Relaxed surfaces of CdAg3Na8 (P422)

Miller indices refer to the conventional cell with roughly a = 7.5 Å, c = 5.7 Å. A slab's termination, or an adsorbate's site, needn't be the most stable one. Unless it was free, the lattice is the bulk crystal's, which may come from another functional.

A (101) slab (9 Ag, 3 Cd and 24 Na atoms), relaxed in r2SCAN+rVV10 with the first 12 atoms held:
36
Lattice="7.594 0 0 0 9.4399 0 0 0 26.9033" pbc="T T F"
Na 6.279 0.139 11.921
Na 2.577 4.76 11.948
Ag 3.797 1.942 12.309
Cd 0 6.662 12.309
Na 6.279 3.745 12.697
Na 2.577 8.564 12.67
Na 1.315 1.782 14.147
Na 5.017 6.447 14.233
Ag 3.797 3.607 14.564
Ag 0 8.327 14.564
Na 5.017 0.767 14.896
Na 1.315 5.433 14.982
Na 2.458 1.078 7.302
Na 6.166 5.908 7.292
Na 2.458 5.144 7.791
Na 6.193 0.308 7.927
Cd 0.046 3.158 7.963
Ag 3.852 7.881 8.061
Na 4.946 3.073 9.63
Na 1.238 7.791 9.577
Ag 3.79 0.271 10.093
Ag 0.005 4.954 10.073
Na 5.071 6.763 10.422
Na 1.329 2.024 10.482
Na 6.264 3.553 16.412
Na 2.521 8.179 16.415
Cd 7.586 0.601 16.783
Ag 3.803 5.283 16.796
Na 6.361 7.161 17.247
Na 2.661 2.504 17.277
Ag 7.557 2.45 18.814
Ag 3.761 7.141 18.812
Na 1.427 5.204 18.993
Na 5.224 0.463 19.134
Na 5.232 4.473 19.547
Na 1.496 9.245 19.623

A (110) slab (6 Ag, 2 Cd and 16 Na atoms), relaxed in r2SCAN+rVV10:
24
Lattice="5.6074 0 0 0 10.7395 0 0 0 25.4246" pbc="T T F"
Na 1.376 1.126 7.453
Na 4.232 9.614 7.453
Na 4.143 2.738 9.049
Na 1.464 8.001 9.049
Ag 0 0 9.883
Ag 2.804 0 9.865
Cd 0 5.37 10.15
Ag 2.804 5.37 10.292
Na 1.405 2.592 10.924
Na 4.203 8.148 10.924
Na 4.182 0.902 12.498
Na 1.425 9.837 12.498
Na 4.182 4.468 12.926
Na 1.425 6.272 12.926
Na 1.405 2.778 14.501
Na 4.203 7.962 14.501
Ag 2.804 0 15.133
Cd 0 0 15.275
Ag 0 5.37 15.542
Ag 2.804 5.37 15.559
Na 4.143 2.632 16.375
Na 1.464 8.108 16.375
Na 1.376 4.244 17.972
Na 4.232 6.496 17.972

A (211) slab (12 Ag, 4 Cd and 32 Na atoms), relaxed in r2SCAN+rVV10 with the first 24 atoms held:
48
Lattice="9.4399 0 0 2.7781 11.7925 0 0 0 24.9871" pbc="T T F"
Cd 6.109 3.451 10.315
Ag 7.498 9.347 10.315
Na 1.549 5.704 10.492
Na 2.993 11.605 10.62
Na 5.895 0.32 11.047
Na 7.338 6.343 11.03
Na 4.68 8.285 11.016
Na 3.192 2.307 11.071
Na 10.316 8.838 11.481
Na 9.026 2.901 11.571
Ag 4.444 5.177 11.767
Ag 5.833 11.073 11.767
Ag 1.389 1.006 13.22
Cd 2.778 6.902 13.22
Na 7.658 9.155 13.397
Na 6.324 3.264 13.525
Na 4.007 9.795 13.935
Na 10.789 11.736 13.921
Na 2.564 3.771 13.952
Na 9.301 5.758 13.976
Na 4.207 0.497 14.386
Na 5.695 6.352 14.476
Ag 9.164 2.731 14.672
Ag 10.553 8.628 14.672
Na 5.337 2.093 7.463
Cd 9.413 0.032 7.567
Ag 10.812 5.914 7.627
Na 6.595 8.041 7.592
Na 2.695 8.609 7.816
Na 1.422 2.83 7.863
Na 8.069 4.715 8.067
Na 9.359 10.566 8.149
Na 4.24 5.344 8.584
Na 5.724 11.239 8.647
Ag 7.848 1.76 9.01
Ag 9.182 7.646 8.958
Ag 7.484 4.424 16.05
Cd 8.856 10.319 16.052
Na 1.567 0.881 16.345
Na 2.976 6.758 16.428
Na 7.277 1.505 16.89
Na 8.676 7.279 16.899
Ag 4.441 0.364 17.247
Na 4.538 3.468 17.163
Na 5.916 9.335 17.227
Ag 5.868 6.205 17.341
Na 10.093 4.004 17.388
Na 11.586 9.943 17.393

A (100) slab (6 Ag, 2 Cd and 16 Na atoms), relaxed in r2SCAN+rVV10 with the first 8 atoms held:
24
Lattice="5.6074 0 0 0 7.594 0 0 0 28.7466" pbc="T T F"
Cd 0 0 12.427
Ag 2.804 0 12.427
Na 1.42 2.577 13.743
Na 4.187 5.017 13.743
Na 4.187 1.315 15.004
Na 1.42 6.279 15.004
Ag 0 3.797 16.224
Ag 2.804 3.797 16.224
Na 4.229 1.653 7.232
Na 1.379 5.941 7.232
Ag 0 3.797 8.827
Ag 2.804 3.797 8.798
Na 1.426 1.21 9.731
Na 4.182 6.384 9.731
Na 4.174 2.54 11.183
Na 1.434 5.054 11.183
Na 1.421 1.336 17.373
Na 4.186 6.258 17.373
Na 4.203 2.663 18.795
Na 1.405 4.931 18.795
Ag 2.804 0 19.736
Cd 0 0 19.892
Na 1.636 2.195 21.436
Na 3.971 5.399 21.436

A (320) slab (15 Ag, 5 Cd and 40 Na atoms), relaxed in r2SCAN+rVV10 with the first 22 atoms held:
60
Lattice="5.6074 0 0 0 27.3805 0 0 0 25.2681" pbc="T T F"
Na 4.187 16.158 10.787
Na 1.42 7.086 10.87
Cd 0 4.212 11.205
Ag 2.804 4.212 11.205
Na 1.42 1.339 11.539
Na 4.187 19.648 11.622
Na 4.187 12.219 11.896
Na 1.42 21.397 11.972
Ag 0 9.478 12.258
Ag 2.804 9.478 12.258
Na 1.42 24.939 12.543
Na 4.187 6.736 12.619
Na 4.187 26.689 12.893
Na 1.42 17.617 12.976
Cd 0 14.743 13.311
Ag 2.804 14.743 13.311
Na 1.42 11.87 13.646
Na 4.187 2.798 13.729
Na 4.187 22.75 14.003
Na 1.42 4.547 14.078
Ag 0 20.009 14.364
Ag 2.804 20.009 14.364
Na 4.086 18.702 7.47
Na 4.266 25.46 7.533
Na 1.426 0.194 7.789
Na 4.227 13.227 8.161
Ag 2.773 15.949 8.151
Ag 5.584 15.983 8.163
Na 1.447 3.704 8.461
Na 1.485 23.827 8.755
Na 4.166 5.748 8.875
Cd 5.565 21.095 9.056
Ag 2.781 21.056 9.215
Na 1.389 18.315 9.48
Na 4.216 9.203 9.579
Na 4.204 1.646 9.658
Na 1.401 10.984 9.965
Ag 0.027 26.282 10.128
Ag 2.829 26.288 10.117
Na 1.427 14.41 10.435
Na 4.217 23.565 10.612
Na 1.399 8.02 14.568
Na 4.195 17.254 14.848
Na 4.17 9.75 15.003
Na 1.391 0.682 15.072
Ag 2.777 25.29 15.301
Cd 5.566 25.26 15.445
Na 4.223 13.145 15.695
Na 1.453 22.474 15.805
Na 4.173 5.718 16.047
Na 1.475 15.066 16.105
Ag 2.785 3.037 16.417
Ag 5.592 3.041 16.417
Na 1.404 18.646 16.667
Na 4.232 20.698 16.993
Na 4.104 0.285 17.058
Ag 2.709 8.088 17.266
Cd 5.506 8.164 17.428
Na 1.57 10.924 17.396
Na 1.439 5.313 18.047

A (210) slab (9 Ag, 3 Cd and 24 Na atoms), relaxed in r2SCAN+rVV10 with the first 12 atoms held:
36
Lattice="5.6074 0 0 0 16.9807 0 0 0 24.3959" pbc="T T F"
Na 4.187 5.725 10.843
Ag 0 8.49 10.825
Ag 2.804 8.49 10.825
Na 4.187 11.256 10.806
Na 4.187 1.68 11.456
Na 1.42 3.372 12.02
Na 1.42 10.691 12.498
Cd 0 13.585 12.523
Ag 2.804 13.585 12.523
Na 1.42 16.478 12.547
Na 1.42 6.816 13.026
Na 4.187 8.509 13.59
Na 4.082 1.241 7.244
Na 4.222 12.708 7.268
Ag 2.766 15.411 7.605
Ag 5.572 15.444 7.628
Na 4.232 8.357 8.13
Na 1.407 10.242 8.737
Cd 5.571 3.431 9.097
Na 1.453 6.255 9.066
Na 1.387 0.626 9.188
Ag 2.779 3.38 9.24
Na 1.419 13.6 9.651
Na 4.165 15.358 10.289
Na 4.186 4.442 14.078
Ag 0.008 1.715 14.251
Ag 2.81 1.699 14.26
Na 4.198 15.902 14.361
Na 4.229 11.732 14.708
Na 1.479 13.582 15.322
Ag 2.728 6.674 15.698
Na 1.439 3.939 15.922
Cd 5.499 6.719 15.883
Na 1.581 9.429 16.176
Na 1.4 0.074 16.371
Na 4.227 2.142 16.928

A (311) slab (15 Ag, 5 Cd and 40 Na atoms), relaxed in r2SCAN+rVV10 with the first 24 atoms held:
60
Lattice="9.4399 0 0 -0.5527 15.5179 0 0 0 25.0613" pbc="T T F"
Na 4.327 14.048 10.62
Na 8.011 1.164 10.651
Ag 9.164 4.043 10.868
Cd 8.887 11.802 10.868
Na 4.207 1.794 11.005
Na 0.677 14.777 11.029
Na 2.993 8.285 11.849
Na 5.97 10.819 11.825
Ag 7.498 6.01 11.971
Ag 7.222 13.769 11.971
Na 8.673 8.863 12.173
Na 2.364 11.496 12.205
Na 1.549 2.464 12.827
Na 4.68 5.098 12.859
Cd 6.109 0.218 13.075
Ag 5.833 7.977 13.075
Na 7.338 3.193 13.236
Na 0.876 5.728 13.212
Na 2.64 14.753 14.033
Na -0.338 12.218 14.057
Ag 4.444 2.185 14.179
Ag 4.167 9.943 14.179
Na 5.342 12.797 14.381
Na 8.473 15.43 14.412
Na 0.472 0.335 7.35
Na 3.3 3.058 7.438
Na 6.021 0.898 7.643
Na 9.109 3.765 7.787
Ag 4.139 13.731 7.774
Ag 4.346 5.893 8.025
Na 8.176 9.958 8.225
Na 1.402 12.65 8.426
Na 4.181 10.727 8.519
Ag 3.09 0.223 8.71
Cd 2.678 7.95 8.695
Na 7.014 13.324 8.808
Na 6.315 4.295 9.648
Na -0.155 6.882 9.62
Ag 1.368 2.128 9.703
Ag 1.186 9.894 9.889
Na 5.761 7.656 9.991
Na 2.523 4.931 10.101
Na 7.607 6.342 15.02
Na 1.348 9.052 14.961
Cd 2.736 4.086 15.223
Ag 2.507 11.865 15.332
Na 7.016 9.7 15.413
Na 3.992 7.122 15.493
Ag 1.124 6.101 16.11
Na 6.314 0.741 16.249
Ag 0.817 13.809 16.344
Na 2.579 1.269 16.627
Na 9.247 3.412 16.678
Na 5.406 3.999 16.74
Ag 9.214 0.341 17.236
Cd 9.025 8.013 17.329
Na 4.2 10.241 17.266
Na 7.315 13.177 17.4
Na 0.614 11.052 17.673
Na 3.47 13.65 17.66

A (211) slab (12 Ag, 4 Cd and 32 Na atoms), relaxed in r2SCAN+rVV10 with the first 16 atoms held:
48
Lattice="9.4399 0 0 2.7781 11.7925 0 0 0 26.6165" pbc="T T F"
Na 10.316 8.838 11.481
Na 9.026 2.901 11.571
Ag 4.444 5.177 11.767
Ag 5.833 11.073 11.767
Ag 1.389 1.006 13.22
Cd 2.778 6.902 13.22
Na 7.658 9.155 13.397
Na 6.324 3.264 13.525
Na 4.007 9.795 13.935
Na 10.789 11.736 13.921
Na 2.564 3.771 13.952
Na 9.301 5.758 13.976
Na 4.207 0.497 14.386
Na 5.695 6.352 14.476
Ag 9.164 2.731 14.672
Ag 10.553 8.628 14.672
Na 6.509 8.037 7.626
Ag 10.718 5.835 7.714
Cd 12.187 11.733 7.689
Na 2.583 8.537 7.782
Na 1.292 2.785 7.9
Na 7.962 4.666 8.032
Na 9.277 10.676 8.107
Na 4.18 5.11 8.464
Na 5.749 11.323 8.646
Ag 9.141 7.677 8.952
Ag 7.81 1.726 9.057
Cd 6.083 3.452 10.332
Ag 7.452 9.394 10.274
Na 1.57 5.657 10.572
Na 2.989 11.544 10.708
Na 4.598 8.256 10.854
Na 3.175 2.307 11.016
Na 7.29 6.331 10.97
Na 5.909 0.319 11.066
Cd 8.874 10.332 16.057
Ag 7.525 4.411 16.161
Na 1.565 0.833 16.342
Na 2.983 6.807 16.436
Na 7.315 1.491 16.931
Na 8.699 7.273 16.925
Na 4.556 3.467 17.035
Ag 4.461 0.379 17.257
Na 10.253 3.994 17.298
Ag 5.855 6.252 17.324
Na 5.945 9.354 17.273
Na 11.578 9.936 17.439
Na 7.266 4.549 19.236

A (320) slab (15 Ag, 5 Cd and 40 Na atoms), relaxed in r2SCAN+rVV10 with the first 32 atoms held:
60
Lattice="5.6074 0 0 0 27.3805 0 0 0 28.7279" pbc="T T F"
Na 4.187 19.648 11.622
Na 4.187 12.219 11.896
Na 1.42 21.397 11.972
Ag 0 9.478 12.258
Ag 2.804 9.478 12.258
Na 1.42 24.939 12.543
Na 4.187 6.736 12.619
Na 4.187 26.689 12.893
Na 1.42 17.617 12.976
Cd 0 14.743 13.311
Ag 2.804 14.743 13.311
Na 1.42 11.87 13.646
Na 4.187 2.798 13.729
Na 4.187 22.75 14.003
Na 1.42 4.547 14.078
Ag 0 20.009 14.364
Ag 2.804 20.009 14.364
Na 1.42 8.09 14.649
Na 4.187 17.267 14.725
Na 4.187 9.839 14.999
Na 1.42 0.768 15.082
Cd 0 25.274 15.417
Ag 2.804 25.274 15.417
Na 4.187 13.329 15.835
Na 1.42 22.401 15.752
Na 4.187 5.901 16.109
Na 1.42 15.078 16.185
Ag 0 3.159 16.47
Ag 2.804 3.159 16.47
Na 4.187 0.418 16.831
Na 1.42 18.621 16.756
Na 4.187 20.37 17.105
Na 4.226 25.833 7.507
Na 1.365 0.648 7.954
Na 1.462 24.055 8.673
Cd 5.598 21.275 9.167
Ag 2.805 21.36 9.339
Na 4.237 8.89 9.619
Na 4.134 1.835 9.765
Na 1.401 11.036 10.042
Ag 2.798 26.435 10.121
Ag 5.605 26.424 10.131
Na 4.19 23.731 10.603
Na 1.461 7.051 10.778
Cd 0.002 4.253 11.169
Ag 2.803 4.218 11.332
Na 1.398 1.376 11.608
Na 1.385 11.273 17.122
Ag 2.799 8.419 17.391
Cd 5.607 8.39 17.558
Na 1.459 5.585 17.939
Na 4.201 16.321 18.105
Ag 2.773 13.601 18.601
Ag 5.573 13.594 18.592
Na 1.4 1.574 18.667
Na 4.109 10.807 18.949
Na 4.236 3.725 19.106
Na 1.379 15.911 19.98
Na 1.333 11.957 20.737
Na 4.167 14.047 21.23

A (210) slab (9 Ag, 3 Cd and 24 Na atoms), relaxed in r2SCAN+rVV10 with the first 12 atoms held:
36
Lattice="5.6074 0 0 0 16.9807 0 0 0 24.4443" pbc="T T F"
Na 1.42 10.164 10.806
Na 1.42 0.503 11.285
Cd 0 3.396 11.309
Ag 2.804 3.396 11.309
Na 1.42 6.289 11.333
Na 1.42 13.609 11.812
Na 4.187 15.301 12.376
Na 4.187 5.725 13.026
Ag 0 8.49 13.007
Ag 2.804 8.49 13.007
Na 4.187 11.256 12.989
Na 4.187 1.68 13.638
Na 1.357 16.744 7.383
Na 1.587 7.543 7.675
Na 1.459 13.112 7.783
Cd 5.514 10.257 7.961
Ag 2.729 10.318 8.138
Na 1.471 3.316 8.499
Na 4.224 5.23 9.118
Na 4.191 1.082 9.466
Ag 2.809 15.292 9.598
Ag 5.607 15.268 9.61
Na 4.19 12.574 9.671
Na 4.181 8.491 10.25
Na 1.434 3.419 14.189
Ag 2.835 13.631 14.63
Na 1.424 16.416 14.679
Na 1.398 10.686 14.756
Cd 0.033 13.587 14.76
Na 1.402 6.747 15.114
Na 4.213 8.571 15.707
Ag 0 1.633 16.267
Ag 2.791 1.657 16.292
Na 4.23 4.355 16.609
Na 4.152 15.871 16.586
Na 3.904 12.111 16.96

A (311) slab (15 Ag, 5 Cd and 40 Na atoms), relaxed in r2SCAN+rVV10 with the first 24 atoms held:
60
Lattice="9.4399 0 0 -0.5527 15.5179 0 0 0 26.0186" pbc="T T F"
Na 5.895 0.995 10.923
Na 9.026 3.629 10.955
Na 7.658 10.114 11.577
Na 1.349 12.748 11.609
Ag 3.055 0.109 11.825
Cd 2.778 7.868 11.825
Na 4.007 10.843 11.986
Na 6.985 13.378 11.962
Na 6.324 4.351 12.806
Na -0.139 6.886 12.782
Ag 1.389 2.076 12.929
Ag 1.113 9.835 12.929
Na 2.564 4.929 13.131
Na 5.695 7.562 13.162
Na 8.011 1.164 13.816
Na 4.327 14.048 13.785
Ag 9.164 4.043 14.033
Cd 8.887 11.802 14.033
Na 4.207 1.794 14.17
Na 0.677 14.777 14.194
Na 2.993 8.285 15.014
Na 5.97 10.819 14.99
Ag 7.498 6.01 15.136
Ag 7.222 13.769 15.136
Cd 0.051 0.29 7.726
Na 3.228 11.891 8.314
Na 5.994 14.593 8.287
Na 8.792 12.549 8.455
Ag 7.481 9.811 8.738
Na 2.445 15.326 8.713
Ag 7.658 2.002 8.828
Na 2.022 6.013 9.202
Na 4.741 8.704 9.393
Na 7.524 6.787 9.486
Cd 5.989 4.019 9.614
Ag 5.862 11.808 9.657
Na 0.903 9.402 9.766
Na 3.123 2.911 10.519
Ag 4.146 13.707 10.661
Na 0.183 0.347 10.75
Ag 4.49 5.931 10.857
Na 2.369 11.537 15.239
Na 8.688 8.891 15.416
Na 1.568 2.507 16.038
Na 4.638 5.094 16.01
Cd 6.088 0.168 16.179
Na 0.924 5.804 16.319
Ag 5.832 7.931 16.282
Na 7.349 3.205 16.438
Ag 4.47 2.208 17.021
Na -0.341 12.317 17.191
Ag 4.143 9.892 17.262
Na 2.596 14.977 17.507
Na 8.777 0.056 17.635
Na 5.368 12.867 17.583
Ag 2.551 11.95 18.102
Na 7.591 6.393 18.191
Na 1.23 9.285 18.38
Na 3.974 7.17 18.598
Na 6.765 9.731 18.633

A (112) slab (15 Ag, 5 Cd and 40 Na atoms), relaxed in r2SCAN+rVV10:
60
Lattice="10.7395 0 0 0 12.1153 0 0 0 26.4539" pbc="T T F"
Na 2.669 2.513 7.202
Na 2.611 8.534 7.163
Na 10.088 6.733 7.948
Na 10.072 0.645 8.028
Na 6.065 0.772 8.01
Na 6.083 6.646 8.053
Cd 5.288 9.8 8.369
Ag 0.143 3.694 8.46
Ag 5.183 3.728 8.454
Ag 0.181 9.767 8.459
Na 2.699 5.335 9.041
Na 2.661 11.412 9.062
Na 8.009 3.703 9.486
Na 8.151 9.771 9.586
Na 4.439 2.099 10.713
Ag 5.419 11.23 10.743
Na 0.888 2.042 10.77
Ag 5.365 5.189 10.77
Cd 10.674 5.152 10.782
Na 4.478 8.116 10.787
Na 0.913 8.178 10.764
Ag 0.001 11.254 10.759
Na 8.114 0.56 11.431
Na 7.976 6.62 11.488
Na 2.714 5.047 12.4
Na 2.653 11.09 12.355
Cd 5.408 0.431 13.227
Ag 10.728 0.431 13.227
Na 6.291 3.515 13.207
Ag 5.368 6.488 13.227
Ag 10.698 6.488 13.227
Na 6.291 9.462 13.247
Na 9.8 9.566 13.151
Na 9.8 3.411 13.303
Na 2.653 1.886 14.099
Na 2.714 7.929 14.054
Na 8.114 0.301 15.023
Na 7.976 6.357 14.965
Ag 0.001 1.723 15.695
Ag 5.419 1.747 15.711
Na 0.913 4.798 15.689
Na 4.478 4.86 15.667
Ag 5.365 7.787 15.684
Cd 10.674 7.825 15.672
Na 0.888 10.934 15.684
Na 4.439 10.878 15.741
Na 8.151 3.206 16.868
Na 8.009 9.274 16.968
Na 2.661 1.564 17.392
Na 2.699 7.642 17.413
Ag 0.181 3.209 17.995
Ag 5.183 9.249 18
Ag 0.143 9.283 17.994
Cd 5.288 3.176 18.085
Na 6.065 0.089 18.444
Na 10.072 0.217 18.426
Na 6.083 6.33 18.401
Na 10.088 6.244 18.505
Na 2.611 4.442 19.291
Na 2.669 10.464 19.252
